Relaxed crystal structures

Ba3Mo2As4 (F-43m), relaxed in r2SCAN:
{"group": "F-43m", "cell": {"a": 13.713}, "sites": [["Ba", "24f", 0.2438, 0, 0], ["Mo", "16e", 0.3158, 0.3158, 0.3158], ["As", "4a", 0, 0, 0], ["As", "4b", 0.5, 0.5, 0.5], ["As", "24g", 0.0271, 0.25, 0.25]]}

Ba3Mo2As4 (Pnma), relaxed in r2SCAN:
{"group": "Pnma", "cell": {"a": 7.29, "b": 11.522, "c": 12.366}, "sites": [["Ba", "8d", 0.3592, 0.032, 0.2077], ["Ba", "4c", 0.5214, 0.75, 0.056], ["Mo", "8d", 0.0028, 0.1202, -0.0095], ["As", "4c", 0.0804, 0.25, 0.1423], ["As", "4c", 0.9403, 0.25, 0.8345], ["As", "8d", 0.7309, 0.009, 0.05]]}

Ba3Mo2As4 (P-43m), relaxed in r2SCAN:
{"group": "P-43m", "cell": {"a": 8.229}, "sites": [["Ba", "3d", 0.5, 0, 0], ["Ba", "3c", 0, 0.5, 0.5], ["Mo", "4e", 0.1263, 0.1263, 0.1263], ["As", "4e", 0.826, 0.826, 0.826], ["As", "4e", 0.2948, 0.2948, 0.2948]]}

Ba3Mo2As4 (Cmmm), relaxed in r2SCAN:
{"group": "Cmmm", "cell": {"a": 33.017, "b": 4.596, "c": 10.446}, "sites": [["Ba", "2d", 0, 0, 0.5], ["Ba", "4l", 0, 0.5, 0.1802], ["Ba", "8o", 0.1135, 0, 0.1967], ["Ba", "4h", 0.3183, 0, 0.5], ["Mo", "4g", 0.2047, 0, 0], ["Mo", "8o", 0.2741, 0, 0.1292], ["As", "4g", 0.3431, 0, 0], ["As", "8o", 0.207, 0, 0.2623], ["As", "4g", 0.0371, 0, 0], ["As", "8o", 0.426, 0, 0.3861]]}

Ba3Mo2As4 (Cm), relaxed in r2SCAN:
{"group": "Cm", "cell": {"a": 34.239, "b": 4.611, "c": 10.013, "beta": 93.98}, "sites": [["Ba", "2a", 0, 0, 0], ["Ba", "2a", 0.0022, 0, 0.3687], ["Ba", "2a", 0.0876, 0, 0.6963], ["Ba", "2a", 0.2265, 0, 0.8905], ["Ba", "2a", 0.2365, 0, 0.3659], ["Ba", "2a", 0.4394, 0, 0.6714], ["Ba", "2a", 0.6167, 0, 0.0237], ["Ba", "2a", 0.6291, 0, 0.4207], ["Ba", "2a", 0.8261, 0, 0.6614], ["Mo", "2a", 0.3204, 0, 0.1556], ["Mo", "2a", 0.3869, 0, 0.0297], ["Mo", "2a", 0.3898, 0, 0.2978], ["Mo", "2a", 0.8408, 0, 0.0261], ["Mo", "2a", 0.8429, 0, 0.2902], ["Mo", "2a", 0.9091, 0, 0.1665], ["As", "2a", 0.0833, 0, 0.228], ["As", "2a", 0.1543, 0, 0.2079], ["As", "2a", 0.3197, 0, 0.892], ["As", "2a", 0.3267, 0, 0.4235], ["As", "2a", 0.4548, 0, 0.1729], ["As", "2a", 0.5323, 0, 0.5722], ["As", "2a", 0.5332, 0, 0.8159], ["As", "2a", 0.6631, 0, 0.7475], ["As", "2a", 0.72, 0, 0.6187], ["As", "2a", 0.774, 0, 0.1478], ["As", "2a", 0.9062, 0, 0.8964], ["As", "2a", 0.91, 0, 0.4364]]}

Ba3Mo2As4 (Cm), relaxed in r2SCAN:
{"group": "Cm", "cell": {"a": 68.073, "b": 4.611, "c": 10.152, "beta": 85.5}, "sites": [["Ba", "2a", 0.9667, 0.5, 0.526], ["Ba", "2a", -0.0032, 0, 0.8267], ["Ba", "2a", -0.003, 0, 0.1939], ["Ba", "2a", 0.0403, 0, 0.4868], ["Ba", "2a", 0.0566, 0.5, 0.7938], ["Ba", "2a", 0.0573, 0.5, 0.1716], ["Ba", "2a", 0.1108, 0, 0.557], ["Ba", "2a", 0.2613, 0.5, 0.1351], ["Ba", "2a", 0.2324, 0, 0.8318], ["Ba", "2a", 0.2322, 0, 0.4685], ["Ba", "2a", 0.1886, 0, 0.1738], ["Ba", "2a", 0.1723, 0.5, 0.8668], ["Ba", "2a", 0.1717, 0.5, 0.489], ["Ba", "2a", 0.1181, 0, 0.1035], ["Ba", "2a", 0.3121, 0, 0.108], ["Ba", "2a", 0.3623, 0, 0.8682], ["Ba", "2a", 0.3623, 0, 0.2949], ["Ba", "2a", 0.4128, 0.5, 0.5549], ["Mo", "2a", 0.3239, 0.5, 0.6017], ["Mo", "2a", 0.2896, 0.5, 0.7528], ["Mo", "2a", 0.2896, 0.5, 0.4867], ["Mo", "2a", 0.2787, 0, 0.6255], ["Mo", "2a", 0.312, 0, 0.4764], ["Mo", "2a", 0.3121, 0, 0.7395], ["Mo", "2a", 0.4511, 0.5, 0.0347], ["Mo", "2a", 0.4174, 0.5, 0.1834], ["Mo", "2a", 0.4174, 0.5, 0.9215], ["Mo", "2a", 0.4067, 0, 0.0581], ["Mo", "2a", 0.4406, 0, 0.9076], ["Mo", "2a", 0.4406, 0, 0.1728], ["As", "2a", 0.3452, 0, 0.5905], ["As", "2a", 0.2784, 0, 0.8937], ["As", "2a", 0.2784, 0, 0.3577], ["As", "2a", 0.2558, 0.5, 0.6375], ["As", "2a", 0.3239, 0.5, 0.3369], ["As", "2a", 0.3239, 0.5, 0.8665], ["As", "2a", 0.4742, 0, 0.0226], ["As", "2a", 0.4078, 0, 0.3227], ["As", "2a", 0.4078, 0, 0.7924], ["As", "2a", 0.3832, 0.5, 0.0706], ["As", "2a", 0.4506, 0.5, 0.766], ["As", "2a", 0.4507, 0.5, 0.3037], ["As", "2a", 0.013, 0.5, 0.3814], ["As", "2a", 0.0132, 0.5, 0.6235], ["As", "2a", 0.0391, 0, 0.9965], ["As", "2a", 0.076, 0, 0.9633], ["As", "2a", 0.0777, 0.5, 0.5092], ["As", "2a", 0.0975, 0.5, 0.3052], ["As", "2a", 0.2159, 0.5, 0.2797], ["As", "2a", 0.2158, 0.5, 0.0367], ["As", "2a", 0.1901, 0, 0.664], ["As", "2a", 0.1531, 0, 0.697], ["As", "2a", 0.1514, 0.5, 0.1512], ["As", "2a", 0.1315, 0.5, 0.3553]]}

Ba3Mo2As4 (Pm), relaxed in r2SCAN:
{"group": "Pm", "cell": {"a": 17.335, "b": 4.582, "c": 10.112, "beta": 83.34}, "sites": [["Ba", "1b", 0.878, 0.5, 0.515], ["Ba", "1a", 0.0097, 0, 0.8072], ["Ba", "1a", -0.0001, 0, 0.1748], ["Ba", "1a", 0.1674, 0, 0.4799], ["Ba", "1b", 0.2923, 0.5, 0.7176], ["Ba", "1b", 0.2224, 0.5, 0.1138], ["Ba", "1b", 0.4731, 0.5, 0.8802], ["Ba", "1b", 0.473, 0.5, 0.3324], ["Ba", "1a", 0.6584, 0, 0.5547], ["Mo", "1a", 0.824, 0, 0.0229], ["Mo", "1a", 0.6907, 0, 0.1812], ["Mo", "1a", 0.6904, 0, 0.9188], ["Mo", "1b", 0.6482, 0.5, 0.0585], ["Mo", "1b", 0.7824, 0.5, 0.898], ["Mo", "1b", 0.7832, 0.5, 0.1642], ["As", "1b", 0.9152, 0.5, 0.0038], ["As", "1b", 0.6543, 0.5, 0.3206], ["As", "1b", 0.6528, 0.5, 0.7933], ["As", "1a", 0.5556, 0, 0.078], ["As", "1a", 0.8221, 0, 0.7561], ["As", "1a", 0.821, 0, 0.2932], ["As", "1b", 0.0709, 0.5, 0.3478], ["As", "1b", 0.0553, 0.5, 0.5913], ["As", "1a", 0.1854, 0, 0.9019], ["As", "1a", 0.3225, 0, 0.9585], ["As", "1a", 0.3483, 0, 0.4737], ["As", "1a", 0.4585, 0, 0.5957]]}

Ba3Mo2As4 (Cmcm), relaxed in r2SCAN:
{"group": "Cmcm", "cell": {"a": 4.604, "b": 34.165, "c": 19.987}, "sites": [["Ba", "4c", 0, 0.027, 0.25], ["Ba", "4c", 0, 0.2837, 0.25], ["Ba", "4c", 0, 0.673, 0.25], ["Ba", "8f", 0, 0.1145, 0.0848], ["Ba", "8f", 0, 0.1161, 0.6311], ["Ba", "8f", 0, 0.4967, 0.0965], ["Mo", "8f", 0, 0.2054, 0.5025], ["Mo", "8f", 0, 0.2716, 0.0682], ["Mo", "8f", 0, 0.2752, 0.5642], ["As", "4c", 0, 0.3784, 0.25], ["As", "4c", 0, 0.4489, 0.25], ["As", "8f", 0, 0.0363, 0], ["As", "8f", 0, 0.2045, 0.1332], ["As", "8f", 0, 0.2103, 0.6334], ["As", "8f", 0, 0.3407, 0.0105], ["As", "8f", 0, 0.4185, 0.6884]]}

Ba3Mo2As4 (C2/c), relaxed in r2SCAN:
{"group": "C2/c", "cell": {"a": 14, "b": 10.868, "c": 7.182, "beta": 97.18}, "sites": [["Ba", "8f", 0.1311, 0.1289, 0.5739], ["Ba", "4e", 0, 0.3983, 0.25], ["Mo", "8f", 0.2909, 0.1333, 0.0632], ["As", "8f", 0.1156, 0.1833, 0.0317], ["As", "8f", 0.3253, 0.0568, 0.389]]}

Ba3Mo2As4 (P-1), relaxed in r2SCAN:
{"group": "P-1", "cell": {"a": 13.171, "b": 13.394, "c": 4.615, "alpha": 91.17, "beta": 82.69, "gamma": 82.31}, "sites": [["Ba", "1e", 0.5, 0.5, 0], ["Ba", "2i", 0.1223, 0.3482, 0.7001], ["Ba", "2i", 0.3385, 0.129, 0.6552], ["Ba", "2i", 0.2322, 0.6536, 0.661], ["Ba", "2i", 0.5987, 0.1613, 0.9178], ["Mo", "2i", 0.0768, 0.0755, 0.7262], ["Mo", "2i", 0.1171, 0.963, 0.2045], ["Mo", "2i", 0.9628, 0.114, 0.2696], ["As", "2i", 0.1546, 0.1535, 0.204], ["As", "2i", 0.2302, 0.9225, 0.6591], ["As", "2i", 0.9204, 0.2258, 0.7884], ["As", "2i", 0.3518, 0.3117, 0.2425], ["As", "2i", 0.2425, 0.4721, 0.1644], ["As", "2i", 0.5158, 0.3183, 0.4524]]}

Ba3Mo2As4 (C2/m), relaxed in r2SCAN:
{"group": "C2/m", "cell": {"a": 24.889, "b": 4.544, "c": 14.442, "beta": 94.37}, "sites": [["Ba", "2a", 0, 0, 0], ["Ba", "4i", 0.0652, 0, 0.3084], ["Ba", "4i", 0.0742, 0, 0.6251], ["Ba", "4i", 0.317, 0, 0.8442], ["Ba", "4i", 0.3329, 0, 0.1569], ["Mo", "4i", 0.1884, 0, 0.4953], ["Mo", "4i", 0.2813, 0, 0.4102], ["Mo", "4i", 0.2832, 0, 0.5937], ["As", "4i", 0.1901, 0, 0.3129], ["As", "4i", 0.1953, 0, 0.6851], ["As", "4i", 0.225, 0, 0.0021], ["As", "4i", 0.3769, 0, 0.5124], ["As", "4i", 0.4445, 0, 0.8554], ["As", "4i", 0.4687, 0, 0.2139]]}

Ba3Mo2As4 (Cm), relaxed in r2SCAN:
{"group": "Cm", "cell": {"a": 33.423, "b": 4.528, "c": 10.12, "beta": 86.05}, "sites": [["Ba", "2a", 0, 0, 0.22], ["Ba", "2a", 0.0228, 0, 0.8109], ["Ba", "2a", 0.0644, 0.5, 0.4367], ["Ba", "2a", 0.1606, 0.5, 0.1543], ["Ba", "2a", 0.1366, 0.5, 0.8095], ["Ba", "2a", 0.2419, 0.5, 0.4324], ["Ba", "2a", 0.2487, 0.5, 0.7825], ["Ba", "2a", 0.3076, 0, 0.0874], ["Ba", "2a", 0.4096, 0.5, 0.0447], ["Mo", "2a", 0.4379, 0, 0.543], ["Mo", "2a", 0.3696, 0, 0.7011], ["Mo", "2a", 0.3659, 0, 0.4347], ["Mo", "2a", 0.345, 0.5, 0.5743], ["Mo", "2a", 0.4119, 0.5, 0.422], ["Mo", "2a", 0.4157, 0.5, 0.6827], ["As", "2a", 0.4846, 0.5, 0.5268], ["As", "2a", 0.3456, 0.5, 0.8371], ["As", "2a", 0.3417, 0.5, 0.3091], ["As", "2a", 0.2998, 0, 0.5913], ["As", "2a", 0.4324, 0, 0.2778], ["As", "2a", 0.4418, 0, 0.8096], ["As", "2a", 0.056, 0.5, 1.0437], ["As", "2a", 0.0891, 0, 1.0886], ["As", "2a", 0.1068, 0, 0.6028], ["As", "2a", 0.1818, 0, 0.6166], ["As", "2a", 0.2124, 0, 0.9833], ["As", "2a", 0.2208, 0, 0.2236]]}

Ba3Mo2As4 (Cm), relaxed in r2SCAN:
{"group": "Cm", "cell": {"a": 24.878, "b": 4.554, "c": 14.45, "beta": 94.62}, "sites": [["Ba", "2a", 0.007, 0, 0.969], ["Ba", "2a", 0.0628, 0, 0.2937], ["Ba", "2a", 0.9326, 0, 0.6776], ["Ba", "2a", 0.0724, 0, 0.6111], ["Ba", "2a", 0.9242, 0, 0.3631], ["Ba", "2a", 0.3157, 0, 0.8327], ["Ba", "2a", 0.6793, 0, 0.1406], ["Ba", "2a", 0.3305, 0, 0.1435], ["Ba", "2a", 0.6667, 0, 0.8276], ["Mo", "2a", 0.1865, 0, 0.4809], ["Mo", "2a", 0.8095, 0, 0.4918], ["Mo", "2a", 0.2794, 0, 0.3971], ["Mo", "2a", 0.7167, 0, 0.5755], ["Mo", "2a", 0.2813, 0, 0.5804], ["Mo", "2a", 0.7149, 0, 0.3923], ["As", "2a", 0.1883, 0, 0.2987], ["As", "2a", 0.8077, 0, 0.6743], ["As", "2a", 0.1934, 0, 0.6701], ["As", "2a", 0.8028, 0, 0.3023], ["As", "2a", 0.2224, 0, -0.0122], ["As", "2a", 0.7716, 0, 0.9852], ["As", "2a", 0.3749, 0, 0.5001], ["As", "2a", 0.6213, 0, 0.4733], ["As", "2a", 0.4426, 0, 0.8396], ["As", "2a", 0.5309, 0, 0.7734], ["As", "2a", 0.5504, 0, 0.1296], ["As", "2a", 0.467, 0, 0.2082]]}

Ba3Mo2As4 (C2/m), relaxed in r2SCAN:
{"group": "C2/m", "cell": {"a": 36.416, "b": 4.519, "c": 9.655, "beta": 90.82}, "sites": [["Ba", "2a", 0, 0, 0], ["Ba", "4i", 0.119, 0, 0.8269], ["Ba", "4i", 0.1913, 0, 0.5016], ["Ba", "4i", 0.3961, 0, 0.7827], ["Ba", "4i", 0.4637, 0, 0.389], ["Mo", "4i", 0.2186, 0, 0.894], ["Mo", "4i", 0.2416, 0, 0.1585], ["Mo", "4i", 0.2913, 0, 0.9551], ["As", "4i", 0.0415, 0, 0.34], ["As", "4i", 0.0959, 0, 0.4824], ["As", "4i", 0.1709, 0, 0.1049], ["As", "4i", 0.2677, 0, 0.6943], ["As", "4i", 0.3122, 0, 0.2225], ["As", "4i", 0.438, 0, 0.0793]]}
